Relaxed structures from a DFT study of Ta (Im-3m); in biaxial tension in (110)

They can include metastable forms, forms that only their symmetry keeps from distorting, and reference structures, such as a clean host or a free molecule. Many lattices were held, and may come from another functional.

The crystal (Ta), relaxed in r2SCAN with its biaxial tensile strain held at 0.8% and its other strains free:
{"group": "Fmmm", "cell": {"a": 3.329, "b": 4.631, "c": 4.708}, "sites": [["Ta", "4a", 0, 0, 0]]}

The crystal (Ta), relaxed in r2SCAN with its biaxial tensile strain held at 2% and its other strains free:
{"group": "Fmmm", "cell": {"a": 3.369, "b": 4.571, "c": 4.764}, "sites": [["Ta", "4a", 0, 0, 0]]}

The crystal (Ta), relaxed in r2SCAN with its biaxial tensile strain held at 4% and its other strains free:
{"group": "Fmmm", "cell": {"a": 3.435, "b": 4.456, "c": 4.858}, "sites": [["Ta", "4a", 0, 0, 0]]}

The crystal (Ta), relaxed in r2SCAN with its biaxial tensile strain held at 6% and its other strains free:
{"group": "Fmmm", "cell": {"a": 3.501, "b": 4.341, "c": 4.951}, "sites": [["Ta", "4a", 0, 0, 0]]}

The crystal (Ta), relaxed in r2SCAN with its biaxial tensile strain held at 8% and its other strains free:
{"group": "Fmmm", "cell": {"a": 3.567, "b": 4.245, "c": 5.045}, "sites": [["Ta", "4a", 0, 0, 0]]}

The crystal (Ta), relaxed in r2SCAN with its biaxial tensile strain held at 10% and its other strains free:
{"group": "Fmmm", "cell": {"a": 3.633, "b": 4.149, "c": 5.138}, "sites": [["Ta", "4a", 0, 0, 0]]}

The crystal (Ta), relaxed in r2SCAN with its biaxial tensile strain held at 14% and its other strains free:
{"group": "Fmmm", "cell": {"a": 3.765, "b": 3.92, "c": 5.325}, "sites": [["Ta", "4a", 0, 0, 0]]}

The crystal (Ta), relaxed in r2SCAN with its biaxial tensile strain held at 12% and its other strains free:
{"group": "Fmmm", "cell": {"a": 3.699, "b": 4.042, "c": 5.232}, "sites": [["Ta", "4a", 0, 0, 0]]}

The crystal (Ta), relaxed in PBEsol with its biaxial tensile strain held at 0.8% and its other strains free:
{"group": "Fmmm", "cell": {"a": 3.306, "b": 4.6, "c": 4.676}, "sites": [["Ta", "4a", 0, 0, 0]]}

The crystal (Ta), relaxed in PBEsol with its biaxial tensile strain held at 2% and its other strains free:
{"group": "Fmmm", "cell": {"a": 3.346, "b": 4.539, "c": 4.732}, "sites": [["Ta", "4a", 0, 0, 0]]}

The crystal (Ta), relaxed in PBEsol with its biaxial tensile strain held at 4% and its other strains free:
{"group": "Fmmm", "cell": {"a": 3.411, "b": 4.425, "c": 4.825}, "sites": [["Ta", "4a", 0, 0, 0]]}

The crystal (Ta), relaxed in PBEsol with its biaxial tensile strain held at 6% and its other strains free:
{"group": "Fmmm", "cell": {"a": 3.477, "b": 4.318, "c": 4.917}, "sites": [["Ta", "4a", 0, 0, 0]]}

The crystal (Ta), relaxed in PBEsol with its biaxial tensile strain held at 8% and its other strains free:
{"group": "Fmmm", "cell": {"a": 3.543, "b": 4.223, "c": 5.01}, "sites": [["Ta", "4a", 0, 0, 0]]}

The crystal (Ta), relaxed in PBEsol with its biaxial tensile strain held at 10% and its other strains free:
{"group": "Fmmm", "cell": {"a": 3.608, "b": 4.127, "c": 5.103}, "sites": [["Ta", "4a", 0, 0, 0]]}

The crystal (Ta), relaxed in PBEsol with its biaxial tensile strain held at 14% and its other strains free:
{"group": "Fmmm", "cell": {"a": 3.739, "b": 3.893, "c": 5.288}, "sites": [["Ta", "4a", 0, 0, 0]]}

The crystal (Ta), relaxed in PBEsol with its biaxial tensile strain held at 13% and its other strains free:
{"group": "Fmmm", "cell": {"a": 3.707, "b": 3.959, "c": 5.242}, "sites": [["Ta", "4a", 0, 0, 0]]}

The crystal (Ta), relaxed in PBEsol with its biaxial tensile strain held at 12% and its other strains free:
{"group": "Fmmm", "cell": {"a": 3.674, "b": 4.02, "c": 5.196}, "sites": [["Ta", "4a", 0, 0, 0]]}

The crystal (Ta), relaxed in RPBE with its biaxial tensile strain held at 0.8% and its other strains free:
{"group": "Fmmm", "cell": {"a": 3.364, "b": 4.68, "c": 4.758}, "sites": [["Ta", "4a", 0, 0, 0]]}

The crystal (Ta), relaxed in RPBE with its biaxial tensile strain held at 2% and its other strains free:
{"group": "Fmmm", "cell": {"a": 3.404, "b": 4.622, "c": 4.814}, "sites": [["Ta", "4a", 0, 0, 0]]}

The crystal (Ta), relaxed in RPBE with its biaxial tensile strain held at 4% and its other strains free:
{"group": "Fmmm", "cell": {"a": 3.471, "b": 4.511, "c": 4.909}, "sites": [["Ta", "4a", 0, 0, 0]]}

The crystal (Ta), relaxed in RPBE with its biaxial tensile strain held at 6% and its other strains free:
{"group": "Fmmm", "cell": {"a": 3.538, "b": 4.398, "c": 5.003}, "sites": [["Ta", "4a", 0, 0, 0]]}

The crystal (Ta), relaxed in RPBE with its biaxial tensile strain held at 8% and its other strains free:
{"group": "Fmmm", "cell": {"a": 3.604, "b": 4.302, "c": 5.097}, "sites": [["Ta", "4a", 0, 0, 0]]}

The crystal (Ta), relaxed in RPBE with its biaxial tensile strain held at 10% and its other strains free:
{"group": "Fmmm", "cell": {"a": 3.671, "b": 4.205, "c": 5.192}, "sites": [["Ta", "4a", 0, 0, 0]]}

The crystal (Ta), relaxed in RPBE with its biaxial tensile strain held at 14% and its other strains free:
{"group": "Fmmm", "cell": {"a": 3.805, "b": 3.975, "c": 5.381}, "sites": [["Ta", "4a", 0, 0, 0]]}

The crystal (Ta), relaxed in RPBE with its biaxial tensile strain held at 13% and its other strains free:
{"group": "Fmmm", "cell": {"a": 3.771, "b": 4.041, "c": 5.333}, "sites": [["Ta", "4a", 0, 0, 0]]}

The crystal (Ta), relaxed in RPBE with its biaxial tensile strain held at 12% and its other strains free:
{"group": "Fmmm", "cell": {"a": 3.738, "b": 4.098, "c": 5.286}, "sites": [["Ta", "4a", 0, 0, 0]]}
